Relaxed structures from a DFT study of H on O's site in a stack of amorphous HfO2 between TaN(001) electrodes with 4.8 more O per nm²

They can include metastable forms and reference structures, such as a clean host or a free molecule. Learned potentials proposed many of the starting structures, and made any amorphous part.

A periodic cell (HHf57N65O125Ta65), relaxed in r2SCAN:
313
Lattice="11.2093 0 0 0 11.2093 0 -0.2153 0.2225 28.7962" pbc="T T T"
Ta 10.683 0.109 0.022
Ta 3.73 1.128 0.054
Ta 7.848 1.838 0.091
Ta 1.002 2.725 0.125
Ta 5.441 3.493 0.069
Ta 7.048 6.273 0.069
Ta 1.858 9.691 0.111
N 4.098 10.125 0.127
N 8.335 10.738 0.11
N 3.217 3.196 0.186
Ta 9.682 4.252 0.159
N 4.976 5.666 0.158
N 6.833 8.353 0.188
N 10.922 9.186 0.155
N 0.564 4.886 0.255
N 9.229 6.613 0.264
N 2.288 7.566 0.268
N 2.786 5.375 1.572
N 6.207 10.331 2.047
Ta 10.251 2.304 2.078
Ta 7.648 3.876 2.079
N 0.173 7.07 2.107
N 4.559 7.929 2.089
Ta 1.488 0.455 2.153
N 3.593 1.176 2.15
N 6.978 5.965 2.228
Ta 5.814 1.345 2.254
N 8.054 1.768 2.339
Ta 3.149 3.424 2.333
N 5.4 3.543 2.285
Ta 6.792 8.185 2.343
N 8.909 8.783 2.348
Ta 11.155 9.256 2.307
N 2.105 9.484 2.255
Ta 4.135 10.198 2.271
Ta 8.233 10.849 2.288
N 10.475 0.113 2.352
N 1.126 2.729 2.384
N 9.807 4.476 2.418
Ta 0.781 4.968 2.386
Ta 4.793 5.677 2.359
Ta 9.103 6.626 2.37
Ta 2.439 7.304 2.378
N 1.643 0.638 4.311
Ta 3.832 0.884 4.289
N 10.161 2.172 4.288
Ta 4.548 7.772 4.31
N 7.554 4.016 4.35
Ta 7.206 6.231 4.374
Ta 0.388 6.932 4.357
Ta 1.869 9.722 4.418
Ta 6.25 10.533 4.361
N 5.925 1.506 4.538
N 3.166 3.033 4.494
Ta 5.288 3.595 4.514
Ta 2.85 5.292 4.524
N 10.987 9.062 4.456
N 8.479 10.915 4.46
Ta 10.682 0.066 4.607
Ta 8.078 1.933 4.554
Ta 1.021 2.687 4.62
Ta 9.831 4.36 4.591
N 9.424 6.528 4.583
N 2.435 7.529 4.647
N 6.622 8.378 4.577
Ta 8.857 8.692 4.615
N 4.089 9.92 4.559
N 5.051 5.725 4.699
N 0.735 4.856 4.83
N 3.544 0.892 6.474
Ta 1.392 0.598 6.561
N 7.922 1.666 6.612
Ta 10.079 2.371 6.591
Ta 7.775 3.915 6.595
N 7.216 6.13 6.622
N 0.245 7.058 6.646
N 1.861 9.647 6.577
N 6.251 10.487 6.592
Ta 8.483 10.671 6.613
Ta 3.407 3.07 6.666
N 5.582 3.625 6.655
Ta 9.293 6.81 6.732
N 4.649 7.904 6.689
Ta 10.874 9.178 6.667
Ta 5.678 1.399 6.794
N 2.904 5.282 6.756
Ta 6.927 8.372 6.762
Ta 4.053 9.997 6.848
N 1.134 2.769 6.927
N 9.813 4.607 6.86
Ta 2.394 7.51 6.892
N 10.5 0.149 6.962
Ta 5.055 5.772 6.956
Ta 0.719 4.919 7.098
N 8.968 8.728 7.535
N 1.552 0.495 8.742
Ta 8.024 2 8.73
N 10.114 2.298 8.696
Ta 3.782 0.931 8.797
N 3.242 3.059 8.825
N 7.651 4.044 8.764
Ta 6.318 10.426 8.843
N 8.39 11.051 8.752
Ta 5.418 3.665 8.864
Ta 7.074 6.06 8.854
N -0.065 9.198 8.897
Ta 2.135 9.577 8.85
N 5.924 1.475 8.981
Ta 2.853 5.186 9.039
N 9.371 6.49 9.011
Ta 0.507 7.063 8.95
Ta 4.587 7.826 8.968
N 6.727 8.247 9.014
Ta 9.987 4.37 9.093
N 2.576 7.382 9.135
N 4.243 9.966 9.11
Ta 10.578 11.195 9.145
Ta 1.029 2.612 9.194
N 4.948 5.737 9.245
N 0.808 4.848 9.44
Ta 8.634 9.036 9.51
H 9.334 6.837 9.978
O 11.063 1.174 10.614
O 7.967 2.153 10.716
O 9.53 10.332 10.811
O 6.267 10.601 10.823
O 3.986 0.855 10.907
O 5.229 3.505 10.861
O 7.15 5.841 10.873
O 2.264 9.626 10.929
O 3.005 5.124 11.048
O 0.603 7.161 11.046
O 1.707 2.651 11.096
O 4.686 7.886 11.072
O 9.898 4.295 11.151
Hf 6.036 1.415 11.327
O 8.646 8.027 11.361
Hf 5.189 5.903 11.548
Hf 4.265 9.963 11.586
Hf 0.757 5.271 11.883
Hf 3.429 3.192 12.216
Hf 0.794 1.077 12.368
Hf 8.841 2.826 12.44
Hf 8.425 6.302 12.506
Hf 1.341 8.605 12.487
O 0.267 10.369 12.586
Hf 9.395 9.638 12.715
O 7.475 1.315 12.877
O 5.107 2.342 13.01
O 7.694 4.391 12.98
O 6.433 6.762 13.022
O 5.277 10.931 13.047
O 4.415 4.886 13.145
O 1.855 4.169 13.24
O 10.52 8.133 13.226
O 2.53 1.482 13.308
O 10.543 2.027 13.279
O 10.42 5.604 13.259
O 1.625 6.636 13.326
O 3.206 9.217 13.269
O 7.754 8.975 14.048
Hf 5.968 1.061 14.258
O 9.397 10.905 14.318
Hf 3.015 5.293 14.589
O 8.607 2.799 14.671
O 8.358 6.327 14.727
O 4.263 7.033 14.659
Hf -0.091 6.868 14.79
Hf 6.303 7.626 14.808
O 1.233 8.69 14.821
Hf 7.386 4.363 15.017
O 0.67 0.486 15.131
O 3.287 3.268 15.177
Hf 2.526 1.29 15.335
Hf 9.97 1.468 15.335
Hf 3.287 8.63 15.343
O 4.434 0.743 15.594
O 7.077 0.225 15.745
O 5.21 9.288 15.67
O 1.648 6.311 15.845
O 10.062 8.419 15.847
Hf 8.363 9.842 15.824
O 6.097 3.085 15.89
O 6.291 5.968 16.086
O -0.069 2.884 16.187
Hf 0.413 9.891 16.201
O 2.541 10.347 16.503
O 10.502 5.763 16.572
O 7.416 8.172 16.621
O 9.884 10.92 16.747
O 3.742 5.194 16.764
O 8.373 4.413 16.86
Hf 8.618 6.538 16.864
Hf 4.289 3.259 16.979
Hf 5.507 10.822 17.059
O 2.635 2.015 17.24
O 3.547 7.722 17.256
O 8.954 1.903 17.408
Hf 10.397 3.939 17.584
O 5.411 1.634 17.844
Hf 2.126 6.29 17.85
Hf 5.257 6.45 17.865
O 0.885 8.856 17.893
O 7.243 10.27 17.922
Hf 7.223 2.817 18.064
O 0.758 0.45 18.158
O 1.231 4.381 18.344
O 5.72 4.315 18.394
O 9.472 7.603 18.354
O 7.352 6.353 18.625
Hf 9.996 0.515 18.669
Hf 2.323 10.292 18.735
O 4.468 10.646 18.804
Hf 1.671 2.32 18.97
Hf 7.686 8.581 19.042
O 10.844 2.485 19.093
O 5.648 8.127 19.101
O 3.63 3.119 19.22
O 3.741 5.964 19.174
O 8.494 3.746 19.349
O 9.404 9.895 19.399
O 0.994 6.798 19.522
Hf 10.888 8.416 19.593
Hf 4.704 1.35 19.832
O 6.795 1.66 19.78
O 2.668 0.828 19.957
O 0.779 10.057 20.136
O 2.973 8.991 20.152
O 10.312 5.041 20.341
O 9.175 1.201 20.401
Hf 4.538 4.533 20.379
Hf 8.223 5.471 20.391
O 8.522 7.451 20.715
Hf 4.873 9.082 20.797
O 7.073 9.506 20.936
Hf 10.02 2.97 20.967
Hf 1.099 5.408 21.05
O 1.002 3.206 21.215
O 6.355 4.963 21.227
Hf 7.493 0.395 21.27
O 5.316 11.306 21.353
O 4.891 2.766 21.483
O 3.091 5.024 21.654
O 10.89 8.428 21.737
O 4.821 7.413 21.828
Hf 1.722 9.503 21.882
O 8.577 4.173 22.109
O 1.915 7.235 22.123
Hf 8.639 8.622 22.378
O 3.623 9.909 22.413
O 8.95 10.637 22.396
O 10.396 1.943 22.649
O 0.888 11.241 22.618
O 7.227 1.706 22.702
Hf 6.329 3.529 22.832
O 0.146 5.356 22.773
Hf 3.731 6.428 23.148
O 9.353 6.878 23.164
Hf 4.452 0.29 23.319
Hf 1.076 2.341 23.275
Hf 0.309 7.368 23.509
Hf 10.393 11.112 23.712
Hf 9.432 4.886 23.842
O 2.838 1.381 23.909
O 4.819 4.726 23.864
O 7.411 8.412 24.001
O 1.486 9.015 24.045
O 6.247 10.837 23.985
O 10.046 9.058 24.199
O 5.293 2.134 24.324
O 2.113 3.787 24.323
O 4.545 7.928 24.529
O 7.571 3.471 24.556
O 2.147 6.593 24.614
O 10.75 3.552 24.654
O 9.061 0.999 24.8
O 0.497 1.135 24.963
Hf 7.119 1.329 25.034
O 8.075 5.813 24.985
O 3.784 10.418 25.019
O 10.682 6.253 25.08
Hf 8.945 7.626 25.309
Hf 6.045 9.277 25.28
Hf 3.91 3.394 25.357
Hf 2.851 8.404 25.528
Hf 0.978 4.884 25.677
Hf 2.249 0.36 25.758
Hf 10.052 2.255 26.293
Hf 7.363 4.492 26.422
O 7.85 8.957 26.501
O 6.345 11.149 26.486
O 2.858 4.694 26.585
O 3.361 1.697 26.67
O 7.822 2.227 26.786
O 5.377 3.767 26.76
O 1.903 9.841 26.8
O 10.357 0.342 26.946
O 0.629 3.194 26.915
O 9.385 4.335 26.851
O 6.811 6.385 26.979
O 10.021 7.935 27.044
O 1.027 6.476 27.09
O 3.504 7.226 27.088
O 5.079 9.099 27.073
Ta 2.613 5.799 28.283
Ta 8.683 8.895 28.315
Ta 5.966 10.564 28.324
N 9.795 2.374 28.642
Ta -0.038 7.24 28.61
N 1.385 0.89 28.666
N 7.304 4.286 28.666
Ta 4.371 8.093 28.705
N 5.611 1.493 28.768
